Relaxed surfaces of BaZnSnS4 (Fdd2)

Miller indices refer to the conventional cell with roughly a = 21.5 Å, b = 22.0 Å, c = 12.7 Å. A slab's termination, or an adsorbate's site, needn't be the most stable one. Unless it was free, the lattice is the bulk crystal's, which may come from another functional.

A (121) slab (24 Ba, 96 S, 24 Sn and 24 Zn atoms), relaxed in r2SCAN+rVV10 with the first 56 atoms held:
168
Lattice="12.4357 0 0 -0.5119 30.8967 0 0 0 26.4446" pbc="T T F"
S 4.566 9.21 11.787
S 4.31 24.633 11.762
S 7.719 6.438 11.991
S 1.508 6.459 11.987
S 1.283 21.893 11.997
S 7.478 21.881 12.01
S 10.565 8.866 12.135
S 10.31 24.286 12.107
Zn 2.715 0.847 12.413
Zn 8.933 0.837 12.402
Sn 0.476 8.602 12.393
Zn 3.411 16.323 12.388
Zn 9.629 16.31 12.375
Sn 0.22 24.029 12.372
S 0.347 0.686 12.535
S 5.775 16.192 12.531
S 11.993 16.167 12.506
S 6.565 0.715 12.563
S 3.128 3.193 12.6
S 9.354 3.171 12.609
S 2.852 18.635 12.59
S 9.071 18.612 12.617
Sn 6.157 7.953 13.023
Sn 5.901 23.4 13.022
Ba 0.028 3.837 13.22
Ba -0.258 19.32 13.241
Ba 2.723 27.044 13.241
Ba 8.935 26.994 13.235
Ba 6.238 3.845 13.268
Ba 3.009 11.618 13.276
Ba 9.219 11.57 13.268
Ba 5.954 19.326 13.292
Zn 9.255 7.446 13.519
Zn 8.999 22.905 13.529
S -0.101 12.23 13.94
S 6.109 12.239 13.919
S 2.75 14.787 13.946
S 8.967 14.755 13.913
S -0.383 27.67 13.948
S 5.833 27.697 13.925
S 9.061 30.173 13.941
S 2.843 30.208 13.976
Zn 2.548 6.867 14.096
Sn 0.341 14.596 14.104
Sn 6.559 14.597 14.105
Zn 2.292 22.329 14.109
Sn 5.253 30.028 14.142
Sn 11.47 30.007 14.121
S 4.785 6.527 14.418
S 1.539 8.98 14.528
S 7.734 8.967 14.54
S 4.529 22.008 14.45
S 1.252 24.439 14.513
S 7.463 24.434 14.534
S 10.871 6.295 14.647
S 10.615 21.779 14.682
S 7.493 13.266 7.853
S 7.274 28.771 7.869
S 10.472 10.443 8.016
S 10.199 25.882 8.02
S 4.382 10.265 8.175
S 1.039 12.76 8.193
S 4.094 25.685 8.169
S 0.78 28.236 8.207
S 2.639 4.487 8.596
S 8.9 4.592 8.644
S 3.192 19.891 8.581
S 6.093 7.122 8.698
S 9.383 20.027 8.671
S 5.819 22.538 8.703
S -0.098 7.17 8.898
S 12.055 22.63 8.925
Zn 6.676 5.1 9.142
Sn 8.912 11.925 9.083
Zn 5.42 20.467 9.089
Sn 8.658 27.38 9.083
Zn 0.439 5.104 9.183
Sn 2.904 11.773 9.182
Zn 11.596 20.545 9.188
Sn 2.636 27.211 9.179
Ba 3.085 7.568 9.277
Ba 9.233 7.77 9.286
Ba 2.739 22.983 9.269
Ba 8.894 23.19 9.302
Zn 11.958 11.379 9.484
Ba 6 15.337 9.482
Ba 12.121 15.366 9.487
Zn 11.7 26.816 9.471
Ba 5.724 30.789 9.507
Ba 11.849 30.817 9.524
S 5.955 3.121 10.038
S 12.16 3.112 10.03
S -0.093 18.547 10.031
S 3.085 0.64 10.064
S 9.299 0.691 10.054
S 2.83 16.07 10.084
S 9.076 16.14 10.066
S 6.129 18.538 10.063
Sn 3.54 3.031 10.209
Sn 9.74 3.073 10.223
Zn 5.581 10.626 10.169
Sn 2.325 18.457 10.228
Zn 5.304 26.04 10.157
Sn 8.546 18.511 10.259
S 7.486 25.9 10.636
S 7.757 10.446 10.657
S 4.414 12.788 10.724
S 10.562 12.903 10.654
S 4.168 28.217 10.716
S 10.323 28.333 10.673
S 1.257 10.376 10.782
S 0.999 25.808 10.75
S 1.691 5.268 15.729
S 7.608 5.307 15.674
S 7.395 20.761 15.682
S 11.204 2.611 15.761
S 10.992 18.063 15.771
S 1.47 20.733 15.765
S 4.852 2.596 15.875
S 4.622 18.049 15.876
Zn 5.661 12.378 16.225
Zn 11.843 12.381 16.239
Zn 0.062 27.864 16.24
Zn 6.307 27.867 16.221
S 9.464 12.334 16.399
S 3.269 12.357 16.404
Sn 9.738 4.502 16.48
S -0.119 14.711 16.493
S 6.104 14.706 16.497
Sn 9.534 19.956 16.472
S 2.449 27.856 16.475
S 8.68 27.879 16.483
S -0.397 30.19 16.482
S 5.813 30.182 16.504
Ba 9.429 0.306 16.918
Ba 3.023 15.593 16.944
Ba 9.242 15.706 16.902
Ba 3.22 0.181 16.967
Sn 3.359 4.109 17.035
Ba 12.234 7.629 17.01
Sn 3.158 19.567 17.049
Ba -0.309 23.118 16.998
Ba 6.078 7.587 17.135
Sn 8.457 10.329 17.094
Sn 2.251 10.372 17.122
Ba 6.007 23.105 17.096
Zn 6.504 3.815 17.173
Zn 6.294 19.269 17.175
Zn 0.105 3.626 17.359
Zn -0.095 19.105 17.355
Sn 3.388 25.978 17.487
Sn 9.577 26.019 17.564
S 3.007 8.327 17.818
S 0.039 10.819 17.779
S 6.241 10.792 17.753
S 5.685 26.327 17.814
S 11.891 26.331 17.831
S 8.171 18.307 17.937
S 2.803 23.825 17.912
S 8.379 2.884 17.977
S 9.226 8.351 17.957
S 9.011 23.891 18.126
S 1.905 2.664 18.317
S 1.698 18.104 18.302
S 10.956 20.623 18.347
S 11.162 5.132 18.364
S 4.965 5.055 18.5
S 4.774 20.564 18.468

A (311) slab (32 Ba, 128 S, 32 Sn and 32 Zn atoms), relaxed in r2SCAN+rVV10 with the first 96 atoms held:
224
Lattice="19.8735 0 0 3.9292 24.9754 0 0 0 27.7831" pbc="T T F"
Sn 9.665 2.483 11.877
S 9.507 4.89 11.909
Sn 20.601 8.75 11.869
S 10.473 11.156 11.933
S 20.398 11.156 11.909
Sn 11.63 14.97 11.877
S 11.471 17.377 11.909
Sn 22.565 21.238 11.869
S 12.438 23.643 11.933
S 22.363 23.644 11.909
S 19.446 4.908 11.955
S 21.41 17.396 11.955
S 5.492 5.556 12.21
S 16.386 11.764 12.223
S 6.305 11.859 12.198
S 7.456 18.043 12.21
S 8.269 24.346 12.198
S 18.35 24.251 12.223
S 1.446 1.516 12.399
S 15.694 5.392 12.419
S 3.411 14.003 12.399
S 17.658 17.879 12.419
S 12.651 7.604 12.533
S 14.616 20.092 12.533
S 11.613 1.402 12.699
S 2.681 7.678 12.688
S 13.578 13.889 12.699
S 4.646 20.166 12.688
S 7.508 2.085 12.888
S 17.487 2.066 12.905
Zn 7.377 4.463 12.9
S 8.51 8.309 12.9
S 18.458 8.311 12.887
Zn 18.286 10.692 12.905
S 9.472 14.573 12.888
S 19.451 14.553 12.905
Zn 9.342 16.951 12.9
S 10.475 20.797 12.9
S 20.422 20.799 12.887
Zn 20.25 23.18 12.905
Ba 2.579 4.475 13.163
Ba 13.452 10.7 13.165
Ba 4.543 16.962 13.163
Ba 15.416 23.188 13.165
Zn 17.616 4.399 13.391
Zn 19.58 16.887 13.391
Sn 14.469 6.782 13.904
Zn 9.403 10.297 13.879
Sn 16.434 19.27 13.904
Zn 11.367 22.785 13.879
Sn 4.361 0.142 14.444
Sn 6.325 12.63 14.444
Ba 19.426 0.117 14.639
Ba 10.467 6.409 14.622
Ba 21.391 12.605 14.639
Ba 12.432 18.896 14.622
S 4.485 2.505 14.916
S 14.417 2.521 14.914
S 5.441 8.773 14.924
S 15.394 8.766 14.906
S 6.449 14.992 14.916
S 16.382 15.009 14.914
S 7.405 21.26 14.924
S 17.358 21.254 14.906
Zn 12.118 1.873 14.973
Zn 3.156 8.105 14.977
Zn 14.083 14.361 14.973
Zn 5.12 20.593 14.977
S 7.545 5.141 15.166
S 11.231 9.508 15.177
S 18.445 11.357 15.175
S 9.51 17.629 15.166
S 13.195 21.995 15.177
S 20.41 23.845 15.175
S 0.743 3.037 15.399
S 8.287 11.581 15.402
S 2.708 15.524 15.399
S 10.252 24.069 15.402
S 10.411 3.28 15.534
S 17.529 5.185 15.535
S 21.302 9.485 15.548
S 12.375 15.768 15.534
S 19.494 17.673 15.535
S 23.267 21.973 15.548
Sn 14.751 0.339 15.874
S 3.482 5.925 15.899
S 13.406 5.947 15.902
Sn 5.798 6.584 15.874
S 4.469 12.185 15.924
S 14.389 12.19 15.903
Sn 16.716 12.827 15.874
S 5.447 18.413 15.899
S 15.371 18.434 15.902
Sn 7.762 19.072 15.874
S 6.434 24.673 15.924
S 16.354 24.678 15.903
Sn 16.006 17.589 8.021
Sn 5.389 11.076 8.171
Zn 19.581 15.311 8.823
Ba 9.44 4.948 8.888
S 4.667 7.219 8.945
Ba 20.585 11.053 8.884
S 5.612 13.421 8.922
S 15.612 13.499 8.943
Ba 11.537 17.457 8.881
S 6.573 19.711 8.936
S 16.442 19.841 8.938
Ba 22.507 23.777 8.855
S 6 24.699 8.925
S 13.591 1.075 8.98
S 6.649 3.556 9.002
S 14.475 7.42 8.984
S 17.677 9.913 8.993
S 8.684 16.151 9.017
S 19.635 22.494 8.965
S 19.136 1.825 9.147
S 16.464 3.868 9.14
Sn 14.535 5.092 9.097
S 21.355 14.187 9.162
S 10.632 7.829 9.339
S 18.114 16.703 9.311
S 7.669 10.02 9.394
S 12.707 20.298 9.397
S 9.61 1.77 9.547
S 20.564 7.961 9.549
S 9.658 22.558 9.504
S 5.537 22.786 9.488
Zn 13.467 12.971 9.62
S 11.583 14.226 9.557
Zn 4.454 19.184 9.641
S 22.483 20.498 9.555
Zn 11.484 0.494 9.668
Zn 2.553 6.68 9.651
Sn 17.909 23.815 9.847
S 2.689 4.403 9.941
Sn 5.027 5.015 9.881
S 13.627 10.704 9.924
Sn 15.975 11.282 9.872
S 14.444 17.009 9.926
Sn 6.971 17.505 9.869
S 15.572 23.213 9.944
S 12.446 4.536 10.031
S 3.595 10.7 9.956
S 4.617 16.923 9.967
Ba 6.633 0.502 10.222
Ba 17.551 6.895 10.21
Ba 8.452 13.125 10.184
Ba 19.3 19.546 10.183
Zn 12.541 7.042 10.344
Zn 14.656 19.36 10.341
Zn 4.528 12.69 10.82
Sn 11.426 21.702 10.826
Sn 9.432 9.248 10.859
Zn 2.577 0.23 11.034
Sn 19.324 2.536 11.364
Sn 21.355 15.035 11.5
Ba 5.56 8.785 11.63
Ba 16.402 15.049 11.61
Ba 7.603 21.217 11.57
Ba 14.59 2.411 11.684
Ba 7.437 2.111 16.089
Ba 9.447 14.487 16.088
Ba 20.226 20.803 16.173
Ba 18.325 8.168 16.287
Zn 2.655 2.066 16.45
Zn 4.654 14.539 16.45
Sn 21.272 16.774 16.913
Sn 19.284 4.302 16.998
Zn 14.533 7.81 16.993
Zn 16.383 20.376 16.956
Sn 11.327 10.02 17.493
Sn 13.176 22.648 17.477
Ba 6.255 10.159 17.646
Ba 17.125 16.558 17.642
Ba 8.153 22.689 17.637
Ba 15.352 4.094 17.683
S 19.345 0.1 17.845
S 20.399 6.244 17.795
S 10.364 6.345 17.849
S 21.356 12.553 17.842
S 9.275 0.125 17.887
Sn 10.646 3.931 17.878
Sn 1.667 10.117 17.896
S 11.345 12.492 17.876
Sn 12.544 16.389 17.888
S 12.277 18.802 17.882
S 22.026 18.867 17.939
Sn 3.612 22.671 17.883
S 5.201 0.761 18.002
S 15.264 0.668 18.231
Zn 8.225 5.694 18.221
S 6.326 6.91 18.232
Zn 19.183 11.961 18.214
S 17.289 13.211 18.213
Zn 10.128 18.174 18.218
S 8.236 19.392 18.247
Zn 21.119 24.475 18.243
S 16.202 7.042 18.284
S 15.2 21.786 18.426
S 3.812 2.261 18.535
S 13.354 9.245 18.452
S 7.424 13.066 18.461
S 4.941 15.569 18.503
S 18.037 19.661 18.532
S 18.186 3.099 18.671
Zn 9.31 11.934 18.722
Zn 11.085 24.709 18.705
S 8.432 3.497 18.808
S 9.309 9.678 18.8
S 10.296 15.964 18.803
Zn 19.85 18.462 18.802
S 21.292 22.263 18.834
S 11.144 22.426 18.825
S 12.519 2.93 18.864
Ba 3.264 5.923 18.901
S 3.537 9.042 18.856
S 19.353 9.79 18.872
Ba 14.282 12.257 18.943
S 14.401 15.388 18.909
S 20.046 16.145 18.896
Ba 5.09 18.673 18.921
S 5.477 21.699 18.945
Ba 16.185 24.828 18.939
Sn 6.995 15.101 19.729

A (210) slab (24 Ba, 96 S, 24 Sn and 24 Zn atoms), relaxed in r2SCAN+rVV10 with the first 80 atoms held:
168
Lattice="12.6891 0 0 -6.3445 24.3432 0 0 0 30.8782" pbc="T T F"
S 4.713 7.08 12.474
S -4.804 19.211 12.454
S 4.775 2.883 12.631
S 11.154 2.89 12.622
S 1.634 15.05 12.648
S 7.959 15.071 12.622
S -1.418 6.914 12.704
S 1.754 19.131 12.726
Zn 12.233 0.779 12.846
Zn 9.06 12.963 12.853
Ba -0.004 9.822 13.037
Ba 6.384 9.822 13.037
Ba -3.153 21.948 13.039
Ba 3.192 22.039 13.036
Zn 9.06 6.681 13.222
Zn -0.456 18.865 13.228
S 1.754 0.513 13.348
S 1.634 4.594 13.426
S -1.418 12.73 13.37
S 4.775 16.761 13.443
S 7.959 4.573 13.452
S -1.535 16.754 13.452
S 7.886 0.433 13.621
S 4.713 12.564 13.6
Zn 3.169 6.327 13.982
Zn 6.342 18.482 13.974
Sn 0.022 6.068 14.458
Sn 3.194 18.266 14.471
S 8.024 11.999 14.762
S 4.852 24.207 14.78
S 1.603 7.803 15.014
S 7.982 7.8 15.026
S -1.558 19.978 15.033
S 4.806 19.985 15
S 1.37 11.841 15.172
S -1.802 23.98 15.156
Sn 6.87 5.676 15.294
Sn -2.647 17.846 15.293
Ba 3.168 2.561 15.439
Ba 9.556 2.561 15.439
Ba 6.364 14.706 15.402
Ba 0.02 14.76 15.476
Sn 3.698 11.62 15.585
Sn 0.526 23.79 15.584
S 4.542 5.486 15.722
S 7.715 17.625 15.707
S 4.787 9.488 15.845
S -1.538 9.481 15.878
S -4.742 21.663 15.864
S 1.637 21.666 15.852
S 11.196 5.259 16.099
S 1.68 17.467 16.117
Sn 9.539 11.2 16.407
Sn 6.366 23.398 16.42
Zn -0.003 10.984 16.904
Zn -3.175 23.139 16.896
S 7.886 4.689 17.258
S -1.631 16.902 17.278
S 7.959 0.55 17.426
S -1.57 12.705 17.435
S 4.81 12.712 17.426
S 1.634 0.528 17.452
S 1.754 4.61 17.53
S 4.927 16.736 17.508
Zn 5.888 10.6 17.65
Zn 2.716 22.785 17.656
Ba 9.537 7.427 17.843
Ba 3.192 7.518 17.84
Ba 0.039 19.644 17.841
Ba 6.341 19.644 17.841
Zn -0.456 4.344 18.032
Zn 2.716 16.503 18.026
S 4.775 2.24 18.247
S 8.099 10.335 18.152
S 7.978 14.416 18.23
S 4.927 22.552 18.174
S 11.154 2.233 18.256
S 1.615 14.395 18.256
S 1.541 10.255 18.424
S -1.631 22.386 18.404
S -1.463 21.334 7.719
S 8.132 9.473 7.86
S -1.559 6.888 8.608
S 4.981 6.945 8.644
Ba -3.105 12.451 8.606
S -4.684 18.981 8.61
Ba 0.252 0.37 8.713
S 1.556 18.952 8.71
S 11.069 2.758 8.776
S 7.864 14.962 8.789
Zn -3.273 20.791 8.848
Zn 6.231 8.904 8.916
Sn 9.521 8.439 9.517
Sn -0.046 20.644 9.485
Zn -0.168 8.381 9.585
Zn 2.897 20.491 9.68
S 2.103 2.435 9.808
S -1.145 14.532 9.802
S -4.689 22.222 10.107
S -1.523 10.129 10.177
S 4.81 10.184 10.192
S 1.617 22.275 10.165
S 7.675 2.04 10.337
S 4.494 14.139 10.308
Sn 3.818 8.034 10.446
Sn 6.936 20.07 10.438
Ba 0.025 4.723 10.62
Ba -3.097 16.919 10.64
Sn 10.009 1.875 10.71
Sn 6.832 14.05 10.715
Ba 3.09 16.945 10.707
Ba 6.307 4.868 10.763
S 1.489 7.67 10.884
S 4.62 19.838 10.951
S 1.591 11.796 11.096
S 7.923 11.869 11.092
S -1.549 23.967 11.095
S 4.751 24.034 11.051
S 8.031 7.621 11.204
S -1.514 19.779 11.199
Sn 3.226 1.358 11.589
Sn 0.035 13.555 11.586
Zn 6.353 1.106 12.036
Zn 3.176 13.262 12.032
Zn 6.325 3.924 18.717
Zn -3.172 16.214 18.843
Sn 3.12 3.666 19.323
Sn 6.373 15.908 19.294
S 4.768 5.494 19.636
S 4.844 9.718 19.681
S 1.701 21.831 19.682
S 11.081 5.438 19.806
S 1.577 17.595 19.787
S 7.932 17.661 19.793
S -1.697 9.605 19.996
S -4.854 21.808 19.992
Ba 6.328 0.224 20.109
Ba -3.218 12.535 20.15
Sn 10.124 3.269 20.247
Ba 3.204 12.556 20.24
Sn 0.487 15.421 20.163
Ba 0.081 0.499 20.357
Sn 0.652 9.295 20.441
Sn -2.532 21.436 20.434
S 7.637 3.143 20.504
S -1.853 15.325 20.567
S 1.665 7.143 20.707
S -1.536 19.285 20.681
S 4.825 19.324 20.687
S 7.946 7.185 20.785
S 5.196 14.913 21.072
S 2.393 2.65 21.268
Zn 9.342 8.928 21.319
Zn 6.198 21.063 21.297
Sn 6.339 8.942 21.357
Sn 3.203 21.031 21.374
Zn -0.096 20.561 21.94
Zn 3.028 8.464 21.995
S 10.742 2.011 22.085
S 1.511 14.504 22.093
Ba 6.05 5.09 22.242
S -1.346 22.519 22.229
S 1.767 10.38 22.268
S 7.967 10.483 22.255
Ba 3.246 17.023 22.266
S 4.827 22.534 22.316
S 1.794 19.98 23.009
S 4.948 7.972 23.07

A (110) slab (16 Ba, 64 S, 16 Sn and 16 Zn atoms), relaxed in r2SCAN+rVV10 with the first 56 atoms held:
112
Lattice="12.6891 0 0 0 15.2952 0 0 0 32.0903" pbc="T T F"
S 11.196 13.11 12.676
S 4.713 5.39 12.754
S 1.634 2.731 12.877
S 7.959 2.702 12.895
S 11.271 5.16 12.92
S 1.603 10.354 12.907
S 7.982 10.36 12.897
S 4.542 12.776 12.962
Zn 9.06 4.776 13.338
Sn 6.87 12.461 13.309
Zn 3.169 4.202 13.949
Sn 0.022 11.827 13.98
Ba 3.168 0.169 14.15
Ba 9.556 0.169 14.15
Ba 6.384 7.816 14.15
Ba 12.685 7.816 14.15
Sn 0.022 3.805 14.32
Zn 3.169 11.431 14.35
Sn 6.87 3.171 14.99
Zn 9.06 10.857 14.961
S 4.542 2.856 15.337
S 1.603 5.278 15.393
S 7.982 5.272 15.403
S 11.271 10.472 15.379
S 1.634 12.901 15.422
S 7.959 12.93 15.405
S 4.713 10.242 15.546
S 11.196 2.522 15.623
S 7.886 1.618 16.545
S 8.024 9.341 16.471
S 4.787 6.617 16.71
S 11.151 6.6 16.74
S 4.775 14.277 16.715
S 11.154 14.267 16.721
S 1.754 1.456 16.778
S 1.37 9.062 16.81
Sn 3.698 8.723 17.133
Zn 12.233 1.047 17.172
Zn 6.342 0.449 17.759
Sn 9.539 8.066 17.782
Ba 6.364 11.71 17.929
Ba 9.537 4.033 17.96
Ba 3.192 4.12 17.985
Ba 0.02 11.738 18.016
Sn 3.194 0.087 18.163
Zn 12.686 7.704 18.186
Zn 5.888 7.106 18.774
Sn 10.042 14.726 18.812
S 7.715 14.386 19.135
S 11.132 1.536 19.235
S 4.806 1.553 19.206
S 8.099 6.697 19.167
S 4.81 9.181 19.224
S 11.119 9.172 19.231
S 1.541 6.536 19.401
S 1.68 14.107 19.475
S 11.03 2.599 7.924
S 4.9 6.412 9.038
S 11.122 6.384 8.994
S 7.653 1.192 9.073
S 8.095 9.011 9.05
S 4.712 14.114 9.139
S 10.988 14.056 9.09
S 2.983 2.594 9.212
Sn 10.047 1.023 9.293
Zn 6.254 8.067 9.907
Sn 3.369 0.523 10.23
Ba 0.083 3.624 10.156
Ba 6.033 3.584 10.337
Sn 9.505 7.547 10.341
Zn 12.473 7.466 10.413
Ba 9.577 11.631 10.401
Zn 6.444 15.101 10.439
Ba 3.177 11.801 10.464
Sn 3.768 6.849 11.095
Zn 12.095 14.644 11.055
S 1.696 14.413 11.375
S 1.452 6.457 11.483
S 4.768 9.035 11.459
S 11.14 8.997 11.49
S 11.045 1.363 11.562
S 7.969 6.29 11.675
S 7.938 13.916 11.726
S 5.051 1.086 11.91
S 8.229 10.817 20.197
S 4.83 5.552 20.408
S 11.101 13.291 20.424
S 1.494 10.51 20.542
S 1.608 2.886 20.62
S 7.993 2.841 20.681
S 10.964 5.478 20.687
S 4.84 12.779 20.689
Sn 0.607 5.082 21.056
Zn 2.571 12.504 21.07
Ba 6.271 0.147 21.697
Ba 0.141 0.206 21.67
Zn 9.298 4.432 21.718
Zn 9.587 12.1 21.695
Sn 6.323 4.275 21.762
Ba 9.092 8.34 21.844
Sn 6.511 11.396 21.846
Ba 3.251 8.195 21.894
Zn 3.067 3.764 22.23
Sn 0.483 10.814 22.8
S 6.093 9.323 22.851
S 1.451 13.076 23.034
S 7.844 13.069 22.978
S 4.918 2.816 23.062
S 1.771 5.424 23.11
S 7.893 5.51 23.113
S 10.782 10.717 23.072
S 1.419 9.154 24.102

A (110) slab (24 Ba, 96 S, 24 Sn and 24 Zn atoms), relaxed in r2SCAN+rVV10 with the first 56 atoms held:
168
Lattice="12.6891 0 0 0 15.2952 0 0 0 39.7361" pbc="T T F"
S 7.886 1.618 16.545
S 8.024 9.341 16.471
S 4.787 6.617 16.71
S 11.151 6.6 16.74
S 4.775 14.277 16.715
S 11.154 14.267 16.721
S 1.754 1.456 16.778
S 1.37 9.062 16.81
Sn 3.698 8.723 17.133
Zn 12.233 1.047 17.172
Zn 6.342 0.449 17.759
Sn 9.539 8.066 17.782
Ba 6.364 11.71 17.929
Ba 9.537 4.033 17.96
Ba 3.192 4.12 17.985
Ba 0.02 11.738 18.016
Sn 3.194 0.087 18.163
Zn 12.686 7.704 18.186
Zn 5.888 7.106 18.774
Sn 10.042 14.726 18.812
S 7.715 14.386 19.135
S 11.132 1.536 19.235
S 4.806 1.553 19.206
S 8.099 6.697 19.167
S 4.81 9.181 19.224
S 11.119 9.172 19.231
S 1.541 6.536 19.401
S 1.68 14.107 19.475
S 4.852 5.631 20.322
S 11.058 13.206 20.399
S 1.637 2.881 20.543
S 1.615 10.518 20.541
S 7.978 10.547 20.523
S 7.947 2.875 20.552
S 10.887 5.297 20.608
S 4.927 12.976 20.566
Sn 0.526 4.982 20.955
Zn 2.716 12.592 20.984
Sn 6.366 4.348 21.626
Zn 9.514 12.018 21.595
Ba 0.039 0.337 21.795
Ba 6.341 0.337 21.795
Ba 3.212 7.985 21.795
Ba 9.513 7.985 21.795
Zn 9.514 3.952 21.996
Sn 6.366 11.622 21.965
Zn 2.716 3.378 22.607
Sn 0.526 10.987 22.636
S 4.927 2.993 23.025
S 10.887 10.672 22.983
S 1.637 13.088 23.048
S 7.947 13.094 23.039
S 7.978 5.422 23.068
S 1.615 5.451 23.05
S 11.058 2.763 23.191
S 4.852 10.339 23.269
S 11.045 2.59 7.928
S 11.201 6.403 8.962
S 8.124 9.016 9.038
S 7.676 1.179 9.096
S 4.927 6.397 9.058
S 11.009 14.045 9.104
S 3.003 2.555 9.209
S 4.745 14.097 9.156
Sn 10.071 1.012 9.301
Zn 6.334 8.005 9.958
Ba 0.124 3.618 10.141
Sn 3.392 0.494 10.248
Ba 6.014 3.558 10.32
Sn 9.566 7.557 10.291
Zn 12.534 7.451 10.426
Ba 9.625 11.604 10.417
Ba 3.268 11.775 10.529
Zn 6.461 15.092 10.462
Sn 3.82 6.823 11.13
Zn 12.129 14.626 11.06
S 1.722 14.381 11.386
S 1.5 6.437 11.51
S 4.828 9.003 11.491
S 11.185 8.981 11.489
S 11.094 1.358 11.559
S 7.98 6.315 11.592
S 7.961 13.882 11.718
S 5.057 1.063 11.939
S 11.246 13.095 12.703
S 7.956 2.745 12.841
S 11.285 5.171 12.832
S 4.766 5.356 12.789
S 1.643 2.722 12.906
S 8.015 10.316 12.909
S 1.623 10.35 12.892
S 4.569 12.762 13.074
Zn 9.053 4.792 13.222
Sn 6.918 12.431 13.318
Zn 3.172 4.18 13.973
Sn 0.035 11.807 14.008
Ba 9.566 0.196 14.092
Ba 6.419 7.788 14.148
Ba 3.115 0.159 14.173
Ba 0.012 7.785 14.172
Sn 12.683 3.803 14.28
Zn 3.181 11.391 14.398
Sn 6.889 3.171 14.957
Zn 9.082 10.843 14.978
S 8.028 5.281 15.33
S 4.562 2.868 15.365
S 1.58 5.272 15.384
S 11.291 10.426 15.383
S 7.995 12.919 15.409
S 4.742 10.205 15.541
S 1.656 12.855 15.453
S 11.187 2.533 15.622
S 1.684 1.845 24.114
S 1.576 9.479 24.202
S 11.163 6.836 24.3
S 4.817 6.808 24.38
S 8.107 9.304 24.411
S 4.809 14.432 24.421
S 11.157 14.415 24.406
S 7.731 1.561 24.453
Sn 10.061 1.239 24.802
Zn 5.901 8.87 24.804
Zn 0.017 8.299 25.36
Sn 3.193 0.611 25.477
Ba 12.67 4.245 25.555
Ba 3.237 11.894 25.603
Ba 9.537 11.951 25.625
Ba 6.349 4.217 25.699
Sn 9.569 7.912 25.744
Zn 6.363 0.239 25.877
Sn 3.71 7.284 26.466
Zn 12.215 14.885 26.502
S 1.372 6.947 26.725
S 11.159 9.367 26.836
S 4.791 1.656 26.936
S 11.187 1.675 26.883
S 4.826 9.393 26.894
S 1.758 14.502 26.874
S 8.111 6.571 27.034
S 7.975 14.398 27.062
S 1.909 3.348 27.818
S 4.774 5.844 28.069
S 11.184 13.334 28.114
S 7.872 3.016 28.192
S 11.22 5.302 28.323
S 1.703 10.668 28.329
S 8.002 10.738 28.252
S 4.676 13.322 28.338
Zn 8.961 5.007 28.696
Sn 7.012 12.934 28.704
Ba 6.591 8.025 29.237
Zn 3.269 4.631 29.326
Ba 12.655 7.972 29.319
Sn 0.038 12.078 29.44
Zn 3.012 12.263 29.36
Ba 2.763 0.873 29.518
Sn 0.204 3.925 29.476
Ba 9.636 0.727 29.575
Zn 9.486 11.621 29.847
Sn 6.858 3.347 30.447
S 12.475 1.863 30.506
S 1.53 5.601 30.608
S 7.844 5.606 30.649
S 4.467 3.258 30.711
S 11.302 10.619 30.712
S 1.611 13.316 30.782
S 8.167 13.251 30.765
S 7.787 1.697 31.766
